Relaxed surfaces of Pt7Ni2 (I4/mmm)

Miller indices refer to the conventional cell with roughly a = 2.8 Å, c = 33.6 Å. A slab's termination, or an adsorbate's site, needn't be the most stable one. Unless it was free, the lattice is the bulk crystal's, which may come from another functional.

A (109) slab (10 Ni and 35 Pt atoms, net moment 21.6 μB), relaxed in r2SCAN:
45
Lattice="2.7468 0 0 -1.3734 21.123 0 0 0 23.3708" pbc="T T F"
Pt 0 9.013 7.203
Pt 1.373 11.439 7.236
Ni 1.373 16.093 7.215
Pt 0 18.392 7.179
Pt 1.373 20.815 7.178
Pt 1.373 2.071 7.258
Pt 0 4.505 7.317
Ni 1.373 6.734 7.251
Pt 0 13.871 7.276
Pt 0 16.75 9.343
Ni 1.373 5.161 9.41
Pt 0 7.404 9.381
Ni 1.373 14.506 9.37
Pt 1.373 0.526 9.537
Pt 1.373 9.863 9.51
Pt 1.373 19.228 9.462
Pt 0 2.941 9.617
Pt 0 12.289 9.58
Pt 0 5.782 11.537
Pt 0 15.114 11.495
Pt 1.373 17.588 11.641
Ni 1.373 3.596 11.703
Pt 1.373 8.264 11.685
Ni 1.373 12.932 11.668
Pt 0 20.063 11.73
Pt 0 10.746 11.833
Pt 0 1.413 11.876
Pt 0 4.239 13.791
Pt 0 13.587 13.753
Pt 1.373 16.002 13.833
Pt 1.373 6.665 13.861
Pt 0 18.423 13.908
Ni 1.373 2.022 14
Pt 0 9.124 13.99
Ni 1.373 11.367 13.961
Pt 1.373 20.901 14.028
Pt 0 2.657 16.095
Pt 1.373 5.088 16.135
Ni 1.373 9.794 16.12
Pt 0 12.023 16.054
Pt 1.373 14.457 16.113
Ni 1.373 0.434 16.156
Pt 0 7.515 16.168
Pt 0 16.836 16.192
Pt 1.373 19.259 16.192

A (107) slab (10 Ni and 35 Pt atoms, net moment 21.2 μB), relaxed in r2SCAN with the first 17 atoms held:
45
Lattice="2.7468 0 0 -1.3734 19.6423 0 0 0 25.8446" pbc="T T F"
Pt 0 16.724 10.807
Pt 1.373 14.265 11.001
Pt 0 11.806 11.196
Ni 1.373 9.628 11.549
Pt 0 7.449 11.901
Pt 1.373 4.991 12.096
Pt 0 2.552 12.302
Pt 1.373 0.094 12.497
Ni 1.373 17.557 12.849
Pt 0 15.379 13.202
Pt 1.373 12.92 13.397
Pt 0 10.461 13.591
Ni 1.373 8.283 13.944
Pt 0 6.104 14.296
Pt 1.373 3.646 14.491
Pt 0 1.207 14.697
Pt 0 18.392 14.893
Pt 0 9.867 7.214
Pt 1.373 7.496 7.284
Pt 0 5.178 7.472
Pt 1.373 2.79 7.761
Ni 0 0.557 8.07
Pt 0 18.027 8.386
Pt 1.373 15.613 8.581
Pt 0 13.226 8.802
Ni 1.373 11.008 9.106
Pt 0 8.746 9.575
Pt 1.373 6.299 9.732
Pt 0 3.889 9.93
Pt 1.373 1.434 10.121
Ni 1.373 18.891 10.429
Ni 1.373 16.232 15.273
Pt 0 14.058 15.582
Pt 1.373 11.613 15.756
Pt 0 9.168 15.933
Ni 1.373 6.928 16.343
Pt 0 4.588 16.753
Pt 1.373 2.222 16.941
Pt 1.373 19.513 17.124
Pt 0 17.109 17.314
Ni 1.373 14.942 17.637
Pt 0 12.731 17.948
Pt 1.373 10.352 18.182
Pt 0 7.99 18.364
Ni 1.373 5.862 18.451

A (105) slab (10 Ni and 35 Pt atoms, net moment 20.7 μB), relaxed in r2SCAN:
45
Lattice="2.7468 0 0 -1.3734 18.454 0 0 0 26.7074" pbc="T T F"
Ni 0 3.251 7.382
Pt 0 11.615 7.641
Pt 1.373 1.149 7.756
Pt 1.373 9.296 8.03
Pt 1.373 17.29 8.246
Pt 0 7.037 8.459
Pt 0 14.983 8.746
Pt 1.373 4.718 8.906
Ni 1.373 12.864 9.398
Ni 0 2.443 9.613
Pt 0 10.722 10.156
Pt 1.373 0.283 10.329
Pt 1.373 8.335 10.629
Pt 1.373 16.343 10.825
Pt 0 5.974 11.043
Pt 0 13.951 11.302
Pt 1.373 3.571 11.492
Ni 1.373 11.873 11.998
Ni 0 1.458 12.162
Pt 0 9.757 12.656
Pt 0 17.784 12.838
Pt 1.373 7.353 13.15
Pt 1.373 15.388 13.354
Pt 0 4.968 13.557
Pt 0 12.991 13.87
Pt 1.373 2.564 14.052
Ni 1.373 10.863 14.546
Ni 0 0.449 14.709
Pt 0 8.75 15.215
Pt 0 16.824 15.406
Pt 1.373 6.347 15.664
Pt 1.373 14.433 15.882
Pt 0 3.986 16.079
Pt 0 12.038 16.379
Pt 1.373 1.599 16.552
Ni 1.373 9.878 17.094
Ni 1.373 17.911 17.31
Pt 0 7.603 17.801
Pt 0 15.792 17.962
Pt 1.373 5.284 18.248
Pt 1.373 13.485 18.461
Pt 0 3.025 18.678
Pt 0 11.172 18.952
Pt 1.373 0.706 19.067
Ni 1.373 9.07 19.325

A (103) slab (8 Ni and 28 Pt atoms, net moment 16.3 μB), relaxed in r2SCAN:
36
Lattice="2.7468 0 0 -1.3734 17.6173 0 0 0 24.0411" pbc="T T F"
Pt 1.373 4.334 7.257
Pt 0 6.615 7.332
Pt 1.373 1.674 7.418
Ni 1.373 13.161 7.403
Pt 0 11.09 7.943
Pt 1.373 17.084 8.086
Pt 1.373 8.742 8.577
Pt 0 14.821 8.75
Ni 0 3.155 9.065
Ni 1.373 12.594 9.67
Pt 0 6.601 9.847
Pt 1.373 1.154 10.072
Pt 0 10.473 10.531
Pt 1.373 16.377 10.73
Pt 1.373 4.419 10.799
Pt 0 13.995 11.387
Pt 1.373 8.307 11.527
Ni 0 2.471 11.821
Ni 1.373 11.934 12.22
Pt 0 6.099 12.515
Pt 1.373 0.411 12.654
Pt 0 9.986 13.242
Pt 1.373 15.646 13.311
Pt 1.373 3.932 13.51
Pt 0 13.251 13.969
Pt 1.373 7.804 14.194
Ni 0 1.811 14.371
Ni 1.373 11.25 14.976
Pt 0 17.202 15.291
Pt 0 5.663 15.464
Pt 1.373 14.939 15.955
Pt 1.373 3.315 16.098
Ni 0 1.245 16.638
Pt 0 12.731 16.623
Pt 1.373 7.79 16.709
Pt 0 10.071 16.785

A (109) slab (8 Ni and 28 Pt atoms, net moment 14.7 μB), relaxed in RPBE:
36
Lattice="2.7808 0 0 -1.3904 21.4385 0 0 0 21.2217" pbc="T T F"
Pt 0 9.231 7.203
Pt 1.39 11.683 7.237
Ni 1.39 16.397 7.238
Pt 0 18.738 7.166
Pt 1.39 21.202 7.182
Pt 1.39 2.182 7.254
Pt 0 4.629 7.321
Ni 1.39 6.9 7.278
Pt 0 14.13 7.287
Pt 0 17.054 9.348
Pt 0 7.565 9.39
Ni 1.39 14.802 9.438
Ni 1.39 5.305 9.471
Pt 1.39 10.09 9.527
Pt 1.39 19.573 9.47
Pt 1.39 0.607 9.552
Pt 0 3.073 9.647
Pt 0 12.572 9.616
Pt 0 5.957 11.606
Pt 0 15.457 11.574
Pt 1.39 8.44 11.695
Pt 1.39 17.922 11.67
Ni 1.39 3.727 11.784
Pt 0 10.965 11.831
Ni 1.39 13.225 11.751
Pt 0 20.395 11.751
Pt 0 1.475 11.874
Pt 0 4.399 13.935
Ni 1.39 11.629 13.943
Pt 0 13.9 13.901
Ni 1.39 2.132 13.983
Pt 1.39 6.846 13.985
Pt 0 9.298 14.018
Pt 1.39 16.348 13.968
Pt 0 18.766 14.04
Pt 1.39 21.23 14.055

A (109) slab with H added as an adsorbate (1 H, 16 Ni and 56 Pt atoms, net moment 28.4 μB), relaxed in RPBE with the first 36 atoms held:
73
Lattice="5.5616 0 0 -1.3904 21.4385 0 0 0 21.2217" pbc="T T F"
Pt 0 18.738 5.916
Pt 2.781 18.738 5.916
Pt 1.39 21.202 5.932
Pt 4.171 21.202 5.932
Pt 1.39 2.182 6.004
Pt 4.171 2.182 6.004
Ni 1.39 6.9 6.028
Ni 4.171 6.9 6.028
Pt 0 9.231 5.953
Pt 2.781 9.231 5.953
Pt 1.39 11.683 5.987
Pt 4.171 11.683 5.987
Pt 0 14.13 6.037
Pt 2.781 14.13 6.037
Ni 1.39 16.397 5.988
Ni 4.171 16.397 5.988
Pt 0 4.629 6.071
Pt 2.781 4.629 6.071
Pt 0 7.565 8.14
Pt 2.781 7.565 8.14
Pt 0 17.054 8.098
Pt 2.781 17.054 8.098
Ni 1.39 5.305 8.221
Ni 4.171 5.305 8.221
Ni 1.39 14.802 8.188
Ni 4.171 14.802 8.188
Pt 1.39 19.573 8.22
Pt 4.171 19.573 8.22
Pt 1.39 0.607 8.302
Pt 4.171 0.607 8.302
Pt 1.39 10.09 8.277
Pt 4.171 10.09 8.277
Pt 0 3.073 8.397
Pt 2.781 3.073 8.397
Pt 0 12.572 8.366
Pt 2.781 12.572 8.366
Pt 0 15.458 10.321
Pt 2.78 15.458 10.321
Pt -0.002 5.961 10.354
Pt 2.782 5.961 10.353
Pt 1.391 17.924 10.419
Pt 4.172 17.924 10.419
Ni 1.39 3.727 10.531
Ni 4.171 3.728 10.531
Pt 1.39 8.443 10.453
Pt 4.171 8.456 10.466
Ni 1.39 13.221 10.503
Ni 4.171 13.226 10.498
Pt 0 20.396 10.5
Pt 2.781 20.396 10.5
Pt 0 1.476 10.624
Pt 2.781 1.476 10.624
Pt 0.001 10.964 10.584
Pt 2.779 10.964 10.584
Ni 1.391 2.127 12.736
Ni 4.172 2.131 12.734
Pt 0 4.39 12.686
Pt 2.782 4.39 12.686
Pt 1.39 6.813 12.728
Pt 4.171 6.836 12.734
Ni 1.389 11.67 12.704
Ni 4.171 11.66 12.684
Pt -0.001 13.919 12.65
Pt 2.781 13.919 12.65
Pt 1.391 16.357 12.718
Pt 4.171 16.357 12.718
Pt -0.03 9.29 12.812
Pt 2.808 9.29 12.812
Pt 0.001 18.774 12.79
Pt 2.781 18.775 12.791
Pt 1.391 21.234 12.806
Pt 4.172 21.233 12.807
H 1.389 10.035 13.648

A (109) slab with H added as an adsorbate (1 H, 16 Ni and 56 Pt atoms, net moment 28.2 μB), relaxed in RPBE with the first 36 atoms held:
73
Lattice="5.5616 0 0 -1.3904 21.4385 0 0 0 21.2217" pbc="T T F"
Pt 0 18.738 5.916
Pt 2.781 18.738 5.916
Pt 1.39 21.202 5.932
Pt 4.171 21.202 5.932
Pt 1.39 2.182 6.004
Pt 4.171 2.182 6.004
Ni 1.39 6.9 6.028
Ni 4.171 6.9 6.028
Pt 0 9.231 5.953
Pt 2.781 9.231 5.953
Pt 1.39 11.683 5.987
Pt 4.171 11.683 5.987
Pt 0 14.13 6.037
Pt 2.781 14.13 6.037
Ni 1.39 16.397 5.988
Ni 4.171 16.397 5.988
Pt 0 4.629 6.071
Pt 2.781 4.629 6.071
Pt 0 7.565 8.14
Pt 2.781 7.565 8.14
Pt 0 17.054 8.098
Pt 2.781 17.054 8.098
Ni 1.39 5.305 8.221
Ni 4.171 5.305 8.221
Ni 1.39 14.802 8.188
Ni 4.171 14.802 8.188
Pt 1.39 19.573 8.22
Pt 4.171 19.573 8.22
Pt 1.39 0.607 8.302
Pt 4.171 0.607 8.302
Pt 1.39 10.09 8.277
Pt 4.171 10.09 8.277
Pt 0 3.073 8.397
Pt 2.781 3.073 8.397
Pt 0 12.572 8.366
Pt 2.781 12.572 8.366
Pt 2.781 5.947 10.349
Pt 0 15.454 10.322
Pt 2.78 15.454 10.322
Pt 0 5.947 10.37
Pt 1.391 8.438 10.443
Pt 4.171 8.438 10.443
Pt 1.391 17.921 10.418
Pt 4.171 17.92 10.419
Ni 1.386 3.72 10.537
Ni 4.175 3.72 10.537
Ni 1.39 13.225 10.5
Ni 4.172 13.225 10.5
Pt 0.002 20.394 10.497
Pt 2.779 20.394 10.497
Pt 0 1.466 10.62
Pt 2.781 1.483 10.641
Pt 0 10.964 10.582
Pt 2.781 10.967 10.58
Pt 0 4.438 12.746
Pt 2.781 4.413 12.681
Pt 1.393 6.855 12.728
Pt 4.168 6.855 12.728
Ni 1.388 11.633 12.693
Ni 4.174 11.632 12.693
Pt 0 13.902 12.652
Pt 2.781 13.901 12.652
Pt 1.39 16.345 12.717
Pt 4.171 16.341 12.718
Ni 1.382 2.115 12.756
Ni 4.18 2.115 12.756
Pt 0 9.301 12.768
Pt 2.781 9.309 12.767
Pt 0.001 18.76 12.79
Pt 2.779 18.76 12.79
Pt 1.391 21.225 12.805
Pt 4.171 21.197 12.798
H 0 2.936 13.622

A (109) slab with H added as an adsorbate (1 H, 16 Ni and 56 Pt atoms, net moment 28.5 μB), relaxed in RPBE with the first 36 atoms held:
73
Lattice="5.5616 0 0 -1.3904 21.4385 0 0 0 21.2217" pbc="T T F"
Pt 0 18.738 5.916
Pt 2.781 18.738 5.916
Pt 1.39 21.202 5.932
Pt 4.171 21.202 5.932
Pt 1.39 2.182 6.004
Pt 4.171 2.182 6.004
Ni 1.39 6.9 6.028
Ni 4.171 6.9 6.028
Pt 0 9.231 5.953
Pt 2.781 9.231 5.953
Pt 1.39 11.683 5.987
Pt 4.171 11.683 5.987
Pt 0 14.13 6.037
Pt 2.781 14.13 6.037
Ni 1.39 16.397 5.988
Ni 4.171 16.397 5.988
Pt 0 4.629 6.071
Pt 2.781 4.629 6.071
Pt 0 7.565 8.14
Pt 2.781 7.565 8.14
Pt 0 17.054 8.098
Pt 2.781 17.054 8.098
Ni 1.39 5.305 8.221
Ni 4.171 5.305 8.221
Ni 1.39 14.802 8.188
Ni 4.171 14.802 8.188
Pt 1.39 19.573 8.22
Pt 4.171 19.573 8.22
Pt 1.39 0.607 8.302
Pt 4.171 0.607 8.302
Pt 1.39 10.09 8.277
Pt 4.171 10.09 8.277
Pt 0 3.073 8.397
Pt 2.781 3.073 8.397
Pt 0 12.572 8.366
Pt 2.781 12.572 8.366
Pt 0 15.45 10.321
Pt 2.78 15.45 10.321
Pt -0.001 5.961 10.356
Pt 2.78 5.967 10.358
Pt 1.39 17.918 10.419
Pt 4.172 17.918 10.419
Ni 1.39 3.727 10.53
Ni 4.171 3.727 10.53
Pt 1.384 8.452 10.468
Pt 4.178 8.452 10.468
Ni 1.386 13.214 10.501
Ni 4.176 13.214 10.501
Pt 0 20.392 10.499
Pt 2.781 20.393 10.499
Pt 0 1.473 10.624
Pt 2.781 1.474 10.623
Pt 0 10.945 10.578
Pt 2.781 10.965 10.585
Pt 2.781 13.893 12.649
Ni 1.391 2.124 12.734
Ni 4.17 2.124 12.734
Pt -0.001 4.387 12.684
Pt 2.78 4.386 12.684
Pt 1.389 6.824 12.737
Pt 4.168 6.824 12.737
Ni 1.388 11.624 12.692
Ni 4.175 11.624 12.692
Pt 0.001 13.896 12.651
Pt 1.391 16.339 12.714
Pt 4.171 16.34 12.714
Pt 2.779 9.28 12.765
Pt 0 18.762 12.788
Pt 2.78 18.762 12.787
Pt 1.39 21.225 12.804
Pt 4.171 21.225 12.805
Pt -0.002 9.287 12.883
H -0.002 9.443 14.434

A (109) slab with S added as an adsorbate (16 Ni, 56 Pt and 1 S atoms, net moment 27.4 μB), relaxed in RPBE with the first 36 atoms held:
73
Lattice="5.5616 0 0 -1.3904 21.4385 0 0 0 21.2217" pbc="T T F"
Pt 0 18.738 5.916
Pt 2.781 18.738 5.916
Pt 1.39 21.202 5.932
Pt 4.171 21.202 5.932
Pt 1.39 2.182 6.004
Pt 4.171 2.182 6.004
Ni 1.39 6.9 6.028
Ni 4.171 6.9 6.028
Pt 0 9.231 5.953
Pt 2.781 9.231 5.953
Pt 1.39 11.683 5.987
Pt 4.171 11.683 5.987
Pt 0 14.13 6.037
Pt 2.781 14.13 6.037
Ni 1.39 16.397 5.988
Ni 4.171 16.397 5.988
Pt 0 4.629 6.071
Pt 2.781 4.629 6.071
Pt 0 7.565 8.14
Pt 2.781 7.565 8.14
Pt 0 17.054 8.098
Pt 2.781 17.054 8.098
Ni 1.39 5.305 8.221
Ni 4.171 5.305 8.221
Ni 1.39 14.802 8.188
Ni 4.171 14.802 8.188
Pt 1.39 19.573 8.22
Pt 4.171 19.573 8.22
Pt 1.39 0.607 8.302
Pt 4.171 0.607 8.302
Pt 1.39 10.09 8.277
Pt 4.171 10.09 8.277
Pt 0 3.073 8.397
Pt 2.781 3.073 8.397
Pt 0 12.572 8.366
Pt 2.781 12.572 8.366
Pt 0 15.467 10.318
Pt 2.781 15.467 10.319
Pt -0.005 5.967 10.352
Pt 2.784 5.967 10.352
Pt 1.391 17.932 10.419
Pt 4.172 17.934 10.419
Ni 1.39 3.729 10.525
Ni 4.171 3.727 10.524
Pt 1.39 8.445 10.457
Pt 4.171 8.48 10.516
Ni 1.391 13.226 10.515
Ni 4.171 13.234 10.494
Pt 0 20.402 10.5
Pt 2.781 20.402 10.5
Pt 0 1.478 10.623
Pt 2.78 1.477 10.623
Pt 0.004 10.969 10.586
Pt 2.777 10.969 10.586
Ni 1.389 2.115 12.741
Ni 4.172 2.119 12.737
Pt -0.003 4.361 12.682
Pt 2.783 4.361 12.682
Pt 1.39 6.753 12.717
Pt 4.17 6.79 12.733
Ni 4.172 11.721 12.655
Pt 0 13.972 12.651
Pt 2.782 13.972 12.651
Pt 1.391 16.392 12.724
Pt 4.172 16.389 12.722
Pt -0.052 9.256 12.849
Pt 2.831 9.257 12.849
Ni 1.39 11.742 12.75
Pt -0.001 18.792 12.797
Pt 2.781 18.793 12.797
Pt 1.39 21.239 12.81
Pt 4.171 21.238 12.809
S 1.389 10.251 14.303

A (109) slab with S added as an adsorbate (16 Ni, 56 Pt and 1 S atoms, net moment 27.6 μB), relaxed in RPBE with the first 36 atoms held:
73
Lattice="5.5616 0 0 -1.3904 21.4385 0 0 0 21.2217" pbc="T T F"
Pt 0 18.738 5.916
Pt 2.781 18.738 5.916
Pt 1.39 21.202 5.932
Pt 4.171 21.202 5.932
Pt 1.39 2.182 6.004
Pt 4.171 2.182 6.004
Ni 1.39 6.9 6.028
Ni 4.171 6.9 6.028
Pt 0 9.231 5.953
Pt 2.781 9.231 5.953
Pt 1.39 11.683 5.987
Pt 4.171 11.683 5.987
Pt 0 14.13 6.037
Pt 2.781 14.13 6.037
Ni 1.39 16.397 5.988
Ni 4.171 16.397 5.988
Pt 0 4.629 6.071
Pt 2.781 4.629 6.071
Pt 0 7.565 8.14
Pt 2.781 7.565 8.14
Pt 0 17.054 8.098
Pt 2.781 17.054 8.098
Ni 1.39 5.305 8.221
Ni 4.171 5.305 8.221
Ni 1.39 14.802 8.188
Ni 4.171 14.802 8.188
Pt 1.39 19.573 8.22
Pt 4.171 19.573 8.22
Pt 1.39 0.607 8.302
Pt 4.171 0.607 8.302
Pt 1.39 10.09 8.277
Pt 4.171 10.09 8.277
Pt 0 3.073 8.397
Pt 2.781 3.073 8.397
Pt 0 12.572 8.366
Pt 2.781 12.572 8.366
Pt -0.004 15.456 10.319
Pt 2.784 15.457 10.319
Pt 0 5.954 10.352
Pt 2.781 5.954 10.351
Pt 1.391 8.436 10.443
Pt 4.171 8.436 10.444
Pt 1.39 17.921 10.431
Ni 1.399 3.72 10.53
Ni 4.163 3.72 10.53
Ni 1.391 13.214 10.491
Ni 4.171 13.215 10.49
Pt 4.171 17.954 10.499
Pt 0.008 20.396 10.532
Pt 2.772 20.397 10.532
Pt 2.781 1.438 10.642
Pt 0 1.481 10.61
Pt 0 10.956 10.581
Pt 2.781 10.956 10.58
Pt 0.001 13.82 12.649
Pt 2.78 13.82 12.65
Ni 1.369 2.187 12.729
Ni 4.193 2.187 12.729
Pt 0 4.426 12.682
Pt 2.781 4.417 12.683
Pt 1.391 6.845 12.738
Pt 4.171 6.846 12.738
Ni 1.39 11.582 12.704
Ni 4.172 11.584 12.7
Pt 1.391 16.211 12.697
Pt 4.171 16.214 12.72
Pt 0 9.279 12.772
Pt 2.781 9.28 12.772
Pt 4.171 21.279 12.773
Pt -0.052 18.656 12.865
Pt 2.831 18.656 12.865
Pt 1.39 21.387 12.924
S 1.39 19.605 14.354

A (109) slab with S added as an adsorbate (16 Ni, 56 Pt and 1 S atoms, net moment 26.3 μB), relaxed in RPBE with the first 36 atoms held:
73
Lattice="5.5616 0 0 -1.3904 21.4385 0 0 0 21.2217" pbc="T T F"
Pt 0 18.738 5.916
Pt 2.781 18.738 5.916
Pt 1.39 21.202 5.932
Pt 4.171 21.202 5.932
Pt 1.39 2.182 6.004
Pt 4.171 2.182 6.004
Ni 1.39 6.9 6.028
Ni 4.171 6.9 6.028
Pt 0 9.231 5.953
Pt 2.781 9.231 5.953
Pt 1.39 11.683 5.987
Pt 4.171 11.683 5.987
Pt 0 14.13 6.037
Pt 2.781 14.13 6.037
Ni 1.39 16.397 5.988
Ni 4.171 16.397 5.988
Pt 0 4.629 6.071
Pt 2.781 4.629 6.071
Pt 0 7.565 8.14
Pt 2.781 7.565 8.14
Pt 0 17.054 8.098
Pt 2.781 17.054 8.098
Ni 1.39 5.305 8.221
Ni 4.171 5.305 8.221
Ni 1.39 14.802 8.188
Ni 4.171 14.802 8.188
Pt 1.39 19.573 8.22
Pt 4.171 19.573 8.22
Pt 1.39 0.607 8.302
Pt 4.171 0.607 8.302
Pt 1.39 10.09 8.277
Pt 4.171 10.09 8.277
Pt 0 3.073 8.397
Pt 2.781 3.073 8.397
Pt 0 12.572 8.366
Pt 2.781 12.572 8.366
Pt 2.781 5.944 10.35
Pt 0 15.455 10.321
Pt 2.781 15.455 10.321
Pt 0 5.937 10.388
Pt 1.391 8.439 10.438
Pt 4.171 8.439 10.438
Pt 1.391 17.92 10.417
Pt 4.172 17.919 10.417
Ni 1.385 3.714 10.547
Ni 4.176 3.714 10.547
Ni 1.39 13.227 10.498
Ni 4.171 13.226 10.499
Pt 0.001 20.393 10.496
Pt 2.78 20.393 10.496
Pt 0 1.463 10.62
Pt 2.781 1.477 10.649
Pt 0 10.968 10.579
Pt 2.78 10.97 10.577
Pt 2.78 4.45 12.683
Pt 1.393 6.886 12.73
Pt 4.167 6.886 12.73
Ni 1.389 11.635 12.693
Ni 4.172 11.634 12.693
Pt 0 13.899 12.651
Pt 2.781 13.898 12.65
Pt 1.39 16.338 12.715
Pt 4.171 16.336 12.718
Ni 1.452 2.07 12.804
Ni 4.109 2.071 12.804
Pt -0.001 4.501 12.794
Pt 0 9.321 12.767
Pt 2.78 9.318 12.764
Pt 0.001 18.746 12.793
Pt 2.78 18.745 12.793
Pt 1.391 21.176 12.801
Pt 4.172 21.163 12.814
S 0 2.723 14.243
